Relaxed structures from a DFT study of the reaction H* + H* → H2(g) (recombinative desorption) at the two atoms of one dimer (Si-H and Si-H) on otherwise clean Si(001)-2×1, strained by +1.5% in its plane

They can include metastable forms and reference structures, such as a clean host or a free molecule. Learned potentials proposed many of the starting structures, and made any amorphous part.

A slab (H34Si112), relaxed in r2SCAN+rVV10 with the first 64 atoms held:
146
Lattice="15.6054 0 0 0 15.6054 0 0 0 22.5" pbc="T T F"
H 1.951 0.807 6
H 5.852 0.807 6
H 9.753 0.807 6
H 13.655 0.807 6
H 1.951 3.094 6
H 5.852 3.094 6
H 9.753 3.094 6
H 13.655 3.094 6
H 1.951 4.708 6
H 5.852 4.708 6
H 9.753 4.708 6
H 13.655 4.708 6
H 1.951 6.996 6
H 5.852 6.996 6
H 9.753 6.996 6
H 13.655 6.996 6
H 1.951 8.61 6
H 5.852 8.61 6
H 9.753 8.61 6
H 13.655 8.61 6
H 1.951 10.897 6
H 5.852 10.897 6
H 9.753 10.897 6
H 13.655 10.897 6
H 1.951 12.511 6
H 5.852 12.511 6
H 9.753 12.511 6
H 13.655 12.511 6
H 1.951 14.798 6
H 5.852 14.798 6
H 9.753 14.798 6
H 13.655 14.798 6
Si 1.951 1.951 6.955
Si 5.852 1.951 6.955
Si 9.753 1.951 6.955
Si 13.655 1.951 6.955
Si 1.951 5.852 6.955
Si 5.852 5.852 6.955
Si 9.753 5.852 6.955
Si 13.655 5.852 6.955
Si 1.951 9.753 6.955
Si 5.852 9.753 6.955
Si 9.753 9.753 6.955
Si 13.655 9.753 6.955
Si 1.951 13.655 6.955
Si 5.852 13.655 6.955
Si 9.753 13.655 6.955
Si 13.655 13.655 6.955
Si 0 1.951 8.3
Si 3.901 1.951 8.3
Si 7.803 1.951 8.3
Si 11.704 1.951 8.3
Si 0 5.852 8.3
Si 3.901 5.852 8.3
Si 7.803 5.852 8.3
Si 11.704 5.852 8.3
Si 0 9.753 8.3
Si 3.901 9.753 8.3
Si 7.803 9.753 8.3
Si 11.704 9.753 8.3
Si 0 13.655 8.3
Si 3.901 13.655 8.3
Si 7.803 13.655 8.3
Si 11.704 13.655 8.3
Si 3.964 0 9.638
Si 7.788 0 9.644
Si 11.767 0 9.639
Si 15.59 0 9.646
Si 3.92 3.901 9.645
Si 7.746 3.903 9.646
Si 11.718 3.9 9.646
Si 15.545 3.9 9.637
Si 3.963 7.803 9.638
Si 7.777 7.803 9.638
Si 11.762 7.803 9.636
Si 15.591 7.803 9.644
Si 3.919 11.704 9.645
Si 7.746 11.703 9.646
Si 11.718 11.705 9.646
Si 15.545 11.706 9.637
Si 1.985 0 10.88
Si 9.788 0 10.88
Si 1.918 3.901 10.878
Si 9.727 3.906 10.898
Si 1.984 7.803 10.88
Si 9.775 7.803 10.867
Si 1.918 11.705 10.879
Si 9.727 11.699 10.898
Si 5.878 0 11.087
Si 13.681 0 11.092
Si 5.827 3.904 11.092
Si 13.63 3.895 11.082
Si 5.873 7.803 11.089
Si 13.678 7.803 11.082
Si 5.827 11.702 11.092
Si 13.63 11.711 11.083
Si 9.755 1.946 12.196
Si 1.95 1.951 12.187
Si 1.95 5.851 12.186
Si 9.724 5.866 12.182
Si 9.724 9.74 12.183
Si 1.949 9.755 12.187
Si 1.949 13.654 12.187
Si 9.755 13.659 12.195
Si 5.847 1.949 12.485
Si 13.653 1.95 12.492
Si 13.665 5.847 12.472
Si 5.856 5.853 12.49
Si 5.856 9.752 12.489
Si 13.664 9.758 12.471
Si 5.847 13.657 12.486
Si 13.653 13.656 12.492
Si 3.781 1.849 13.716
Si 11.587 1.836 13.728
Si 7.912 2.041 13.716
Si 0.117 2.054 13.716
Si 0.118 5.745 13.713
Si 7.93 5.812 13.708
Si 11.587 5.893 13.674
Si 3.785 5.955 13.711
Si 3.785 9.651 13.711
Si 11.587 9.712 13.674
Si 7.929 9.793 13.709
Si 0.117 9.859 13.715
Si 0.117 13.552 13.716
Si 7.913 13.564 13.715
Si 3.781 13.759 13.716
Si 11.586 13.769 13.727
Si 0.998 0 14.441
Si 2.902 3.903 14.441
Si 10.67 3.873 14.433
Si 0.993 7.803 14.437
Si 2.9 11.703 14.438
Si 10.669 11.733 14.433
Si 8.801 0 14.454
Si 8.488 7.802 14.879
Si 10.897 7.803 14.903
Si 3.225 0.001 15.132
Si 11.032 0 15.15
Si 0.673 3.9 15.134
Si 8.455 3.92 15.075
Si 3.219 7.803 15.122
Si 0.671 11.705 15.135
Si 8.454 11.685 15.075
H 8.002 7.802 16.291
H 11.453 7.803 16.286

A slab (H34Si112), relaxed in r2SCAN+rVV10 with the first 64 atoms held:
146
Lattice="15.6054 0 0 0 15.6054 0 0 0 27.5" pbc="T T F"
H 1.951 0.807 6
H 5.852 0.807 6
H 9.753 0.807 6
H 13.655 0.807 6
H 1.951 3.094 6
H 5.852 3.094 6
H 9.753 3.094 6
H 13.655 3.094 6
H 1.951 4.708 6
H 5.852 4.708 6
H 9.753 4.708 6
H 13.655 4.708 6
H 1.951 6.996 6
H 5.852 6.996 6
H 9.753 6.996 6
H 13.655 6.996 6
H 1.951 8.61 6
H 5.852 8.61 6
H 9.753 8.61 6
H 13.655 8.61 6
H 1.951 10.897 6
H 5.852 10.897 6
H 9.753 10.897 6
H 13.655 10.897 6
H 1.951 12.511 6
H 5.852 12.511 6
H 9.753 12.511 6
H 13.655 12.511 6
H 1.951 14.798 6
H 5.852 14.798 6
H 9.753 14.798 6
H 13.655 14.798 6
Si 1.951 1.951 6.955
Si 5.852 1.951 6.955
Si 9.753 1.951 6.955
Si 13.655 1.951 6.955
Si 1.951 5.852 6.955
Si 5.852 5.852 6.955
Si 9.753 5.852 6.955
Si 13.655 5.852 6.955
Si 1.951 9.753 6.955
Si 5.852 9.753 6.955
Si 9.753 9.753 6.955
Si 13.655 9.753 6.955
Si 1.951 13.655 6.955
Si 5.852 13.655 6.955
Si 9.753 13.655 6.955
Si 13.655 13.655 6.955
Si 0 1.951 8.3
Si 3.901 1.951 8.3
Si 7.803 1.951 8.3
Si 11.704 1.951 8.3
Si 0 5.852 8.3
Si 3.901 5.852 8.3
Si 7.803 5.852 8.3
Si 11.704 5.852 8.3
Si 0 9.753 8.3
Si 3.901 9.753 8.3
Si 7.803 9.753 8.3
Si 11.704 9.753 8.3
Si 0 13.655 8.3
Si 3.901 13.655 8.3
Si 7.803 13.655 8.3
Si 11.704 13.655 8.3
Si 3.965 0 9.637
Si 7.789 0 9.644
Si 11.768 0 9.639
Si 15.59 0 9.646
Si 3.919 3.901 9.645
Si 7.746 3.903 9.646
Si 11.717 3.9 9.646
Si 15.544 3.9 9.637
Si 3.964 7.803 9.637
Si 7.778 7.803 9.637
Si 11.763 7.803 9.636
Si 15.591 7.803 9.644
Si 3.919 11.704 9.645
Si 7.746 11.703 9.646
Si 11.717 11.705 9.646
Si 15.544 11.706 9.637
Si 1.986 0 10.879
Si 9.789 0 10.878
Si 1.917 3.9 10.878
Si 9.726 3.907 10.898
Si 1.986 7.803 10.879
Si 9.776 7.803 10.866
Si 1.917 11.705 10.878
Si 9.726 11.699 10.897
Si 5.878 0 11.088
Si 13.681 0 11.093
Si 5.826 3.904 11.092
Si 13.629 3.895 11.084
Si 5.874 7.803 11.088
Si 13.679 7.803 11.083
Si 5.826 11.702 11.092
Si 13.629 11.711 11.083
Si 9.755 1.945 12.195
Si 1.949 1.951 12.186
Si 1.95 5.851 12.185
Si 9.723 5.866 12.182
Si 9.723 9.74 12.182
Si 1.951 9.754 12.186
Si 1.949 13.655 12.185
Si 9.755 13.66 12.194
Si 5.846 1.949 12.486
Si 13.653 1.95 12.493
Si 13.665 5.847 12.473
Si 5.856 5.854 12.49
Si 5.856 9.752 12.49
Si 13.665 9.758 12.473
Si 5.847 13.657 12.486
Si 13.653 13.655 12.494
Si 3.78 1.846 13.717
Si 11.585 1.834 13.728
Si 7.913 2.043 13.716
Si 0.118 2.056 13.717
Si 0.12 5.743 13.714
Si 7.93 5.811 13.708
Si 11.586 5.894 13.674
Si 3.784 5.957 13.711
Si 3.785 9.649 13.712
Si 11.586 9.712 13.675
Si 7.93 9.795 13.709
Si 0.12 9.862 13.714
Si 0.119 13.549 13.715
Si 7.914 13.562 13.715
Si 3.779 13.761 13.716
Si 11.585 13.772 13.728
Si 0.999 0 14.439
Si 2.901 3.903 14.438
Si 10.668 3.872 14.43
Si 0.996 7.802 14.436
Si 2.902 11.703 14.438
Si 10.666 11.733 14.429
Si 8.803 0 14.45
Si 8.485 7.803 14.879
Si 10.894 7.803 14.903
Si 3.224 0.001 15.137
Si 0.675 3.901 15.139
Si 8.454 3.92 15.078
Si 3.221 7.803 15.128
Si 0.676 11.705 15.137
Si 8.453 11.685 15.08
Si 11.031 0 15.155
H 7.997 7.802 16.289
H 11.448 7.803 16.288

A slab (H32Si112), relaxed in r2SCAN+rVV10 with the first 64 atoms held:
144
Lattice="15.6054 0 0 0 15.6054 0 0 0 27.5" pbc="T T F"
H 1.951 0.807 6
H 5.852 0.807 6
H 9.753 0.807 6
H 13.655 0.807 6
H 1.951 3.094 6
H 5.852 3.094 6
H 9.753 3.094 6
H 13.655 3.094 6
H 1.951 4.708 6
H 5.852 4.708 6
H 9.753 4.708 6
H 13.655 4.708 6
H 1.951 6.996 6
H 5.852 6.996 6
H 9.753 6.996 6
H 13.655 6.996 6
H 1.951 8.61 6
H 5.852 8.61 6
H 9.753 8.61 6
H 13.655 8.61 6
H 1.951 10.897 6
H 5.852 10.897 6
H 9.753 10.897 6
H 13.655 10.897 6
H 1.951 12.511 6
H 5.852 12.511 6
H 9.753 12.511 6
H 13.655 12.511 6
H 1.951 14.798 6
H 5.852 14.798 6
H 9.753 14.798 6
H 13.655 14.798 6
Si 1.951 1.951 6.955
Si 5.852 1.951 6.955
Si 9.753 1.951 6.955
Si 13.655 1.951 6.955
Si 1.951 5.852 6.955
Si 5.852 5.852 6.955
Si 9.753 5.852 6.955
Si 13.655 5.852 6.955
Si 1.951 9.753 6.955
Si 5.852 9.753 6.955
Si 9.753 9.753 6.955
Si 13.655 9.753 6.955
Si 1.951 13.655 6.955
Si 5.852 13.655 6.955
Si 9.753 13.655 6.955
Si 13.655 13.655 6.955
Si 0 1.951 8.3
Si 3.901 1.951 8.3
Si 7.803 1.951 8.3
Si 11.704 1.951 8.3
Si 0 5.852 8.3
Si 3.901 5.852 8.3
Si 7.803 5.852 8.3
Si 11.704 5.852 8.3
Si 0 9.753 8.3
Si 3.901 9.753 8.3
Si 7.803 9.753 8.3
Si 11.704 9.753 8.3
Si 0 13.655 8.3
Si 3.901 13.655 8.3
Si 7.803 13.655 8.3
Si 11.704 13.655 8.3
Si 3.965 0 9.639
Si 7.787 0 9.644
Si 11.768 0 9.639
Si 15.59 0 9.644
Si 3.917 3.901 9.644
Si 7.739 3.901 9.639
Si 11.719 3.901 9.644
Si 15.542 3.901 9.639
Si 3.965 7.803 9.639
Si 7.787 7.803 9.644
Si 11.768 7.803 9.639
Si 15.59 7.803 9.644
Si 3.917 11.704 9.644
Si 7.739 11.704 9.639
Si 11.719 11.704 9.644
Si 15.542 11.704 9.639
Si 1.985 0.001 10.879
Si 9.787 0 10.879
Si 1.917 3.902 10.879
Si 9.719 3.901 10.879
Si 1.985 7.803 10.879
Si 9.787 7.802 10.879
Si 1.917 11.704 10.879
Si 9.72 11.703 10.879
Si 5.88 0 11.089
Si 13.682 0 11.089
Si 5.825 3.901 11.089
Si 13.627 3.901 11.089
Si 5.88 7.803 11.089
Si 13.682 7.803 11.089
Si 5.825 11.704 11.089
Si 13.627 11.704 11.089
Si 1.95 1.952 12.187
Si 9.754 1.951 12.186
Si 1.951 5.852 12.185
Si 9.753 5.851 12.186
Si 1.95 9.754 12.186
Si 9.752 9.753 12.187
Si 1.95 13.655 12.186
Si 9.753 13.654 12.185
Si 5.852 1.951 12.487
Si 13.655 1.951 12.487
Si 5.852 5.852 12.487
Si 13.655 5.852 12.487
Si 5.852 9.753 12.487
Si 13.654 9.753 12.487
Si 5.852 13.655 12.487
Si 13.655 13.655 12.487
Si 3.784 1.849 13.714
Si 11.587 1.85 13.714
Si 0.117 2.052 13.714
Si 7.92 2.052 13.714
Si 0.117 5.75 13.713
Si 7.92 5.75 13.715
Si 3.784 5.954 13.713
Si 11.587 5.954 13.714
Si 3.784 9.652 13.714
Si 11.587 9.652 13.714
Si 0.116 9.855 13.714
Si 7.919 9.854 13.715
Si 0.117 13.553 13.715
Si 7.92 13.553 13.713
Si 3.784 13.756 13.714
Si 11.587 13.757 13.713
Si 0.996 -0.001 14.443
Si 8.801 0 14.441
Si 2.904 3.901 14.442
Si 10.707 3.902 14.443
Si 0.998 7.803 14.441
Si 8.799 7.802 14.444
Si 2.903 11.704 14.442
Si 10.706 11.705 14.441
Si 3.226 0 15.122
Si 11.03 0.001 15.125
Si 0.675 3.901 15.123
Si 8.477 3.901 15.124
Si 3.227 7.803 15.123
Si 11.029 7.803 15.124
Si 0.673 11.703 15.125
Si 8.477 11.704 15.125

A slab (H32Si112), relaxed in r2SCAN+rVV10 with the first 64 atoms held:
144
Lattice="15.6054 0 0 0 15.6054 0 0 0 27.5" pbc="T T F"
H 1.951 0.807 6
H 5.852 0.807 6
H 9.753 0.807 6
H 13.655 0.807 6
H 1.951 3.094 6
H 5.852 3.094 6
H 9.753 3.094 6
H 13.655 3.094 6
H 1.951 4.708 6
H 5.852 4.708 6
H 9.753 4.708 6
H 13.655 4.708 6
H 1.951 6.996 6
H 5.852 6.996 6
H 9.753 6.996 6
H 13.655 6.996 6
H 1.951 8.61 6
H 5.852 8.61 6
H 9.753 8.61 6
H 13.655 8.61 6
H 1.951 10.897 6
H 5.852 10.897 6
H 9.753 10.897 6
H 13.655 10.897 6
H 1.951 12.511 6
H 5.852 12.511 6
H 9.753 12.511 6
H 13.655 12.511 6
H 1.951 14.798 6
H 5.852 14.798 6
H 9.753 14.798 6
H 13.655 14.798 6
Si 1.951 1.951 6.955
Si 5.852 1.951 6.955
Si 9.753 1.951 6.955
Si 13.655 1.951 6.955
Si 1.951 5.852 6.955
Si 5.852 5.852 6.955
Si 9.753 5.852 6.955
Si 13.655 5.852 6.955
Si 1.951 9.753 6.955
Si 5.852 9.753 6.955
Si 9.753 9.753 6.955
Si 13.655 9.753 6.955
Si 1.951 13.655 6.955
Si 5.852 13.655 6.955
Si 9.753 13.655 6.955
Si 13.655 13.655 6.955
Si 0 1.951 8.3
Si 3.901 1.951 8.3
Si 7.803 1.951 8.3
Si 11.704 1.951 8.3
Si 0 5.852 8.3
Si 3.901 5.852 8.3
Si 7.803 5.852 8.3
Si 11.704 5.852 8.3
Si 0 9.753 8.3
Si 3.901 9.753 8.3
Si 7.803 9.753 8.3
Si 11.704 9.753 8.3
Si 0 13.655 8.3
Si 3.901 13.655 8.3
Si 7.803 13.655 8.3
Si 11.704 13.655 8.3
Si 3.916 0 9.645
Si 7.738 0 9.639
Si 11.718 0 9.645
Si 15.541 0 9.639
Si 3.966 3.901 9.639
Si 7.788 3.901 9.645
Si 11.769 3.901 9.639
Si 15.591 3.901 9.645
Si 3.915 7.803 9.644
Si 7.738 7.803 9.639
Si 11.718 7.803 9.645
Si 15.54 7.803 9.639
Si 3.966 11.704 9.639
Si 7.788 11.704 9.645
Si 11.769 11.704 9.639
Si 15.591 11.704 9.645
Si 1.915 0 10.879
Si 9.718 0 10.879
Si 1.986 3.901 10.879
Si 9.789 3.902 10.879
Si 1.915 7.803 10.879
Si 9.717 7.802 10.879
Si 1.986 11.704 10.879
Si 9.789 11.704 10.879
Si 5.824 0 11.09
Si 13.626 0 11.09
Si 5.88 3.901 11.09
Si 13.683 3.902 11.09
Si 5.823 7.803 11.09
Si 13.626 7.803 11.09
Si 5.881 11.704 11.09
Si 13.683 11.704 11.09
Si 1.951 1.951 12.186
Si 9.753 1.951 12.186
Si 1.95 5.852 12.187
Si 9.753 5.852 12.187
Si 1.95 9.753 12.186
Si 9.753 9.753 12.186
Si 1.951 13.655 12.187
Si 9.753 13.655 12.187
Si 5.852 1.951 12.489
Si 13.655 1.951 12.489
Si 5.852 5.852 12.488
Si 13.654 5.852 12.489
Si 5.852 9.753 12.489
Si 13.655 9.753 12.489
Si 5.852 13.655 12.488
Si 13.655 13.655 12.488
Si 0.119 1.846 13.715
Si 7.921 1.847 13.715
Si 3.783 2.055 13.715
Si 11.586 2.055 13.715
Si 3.783 5.749 13.716
Si 11.586 5.749 13.716
Si 0.118 5.955 13.716
Si 7.92 5.955 13.716
Si 0.118 9.649 13.715
Si 7.921 9.65 13.715
Si 3.783 9.857 13.715
Si 11.586 9.857 13.715
Si 3.784 13.551 13.716
Si 11.586 13.551 13.716
Si 0.118 13.758 13.716
Si 7.921 13.758 13.716
Si 2.902 0 14.439
Si 10.704 0 14.439
Si 1 3.901 14.439
Si 8.802 3.901 14.439
Si 2.901 7.803 14.439
Si 10.704 7.803 14.44
Si 1 11.704 14.439
Si 8.803 11.704 14.439
Si 0.675 0 15.133
Si 8.477 0 15.133
Si 3.227 3.902 15.132
Si 11.029 3.902 15.133
Si 0.674 7.802 15.133
Si 8.476 7.803 15.133
Si 3.227 11.704 15.133
Si 11.03 11.704 15.133
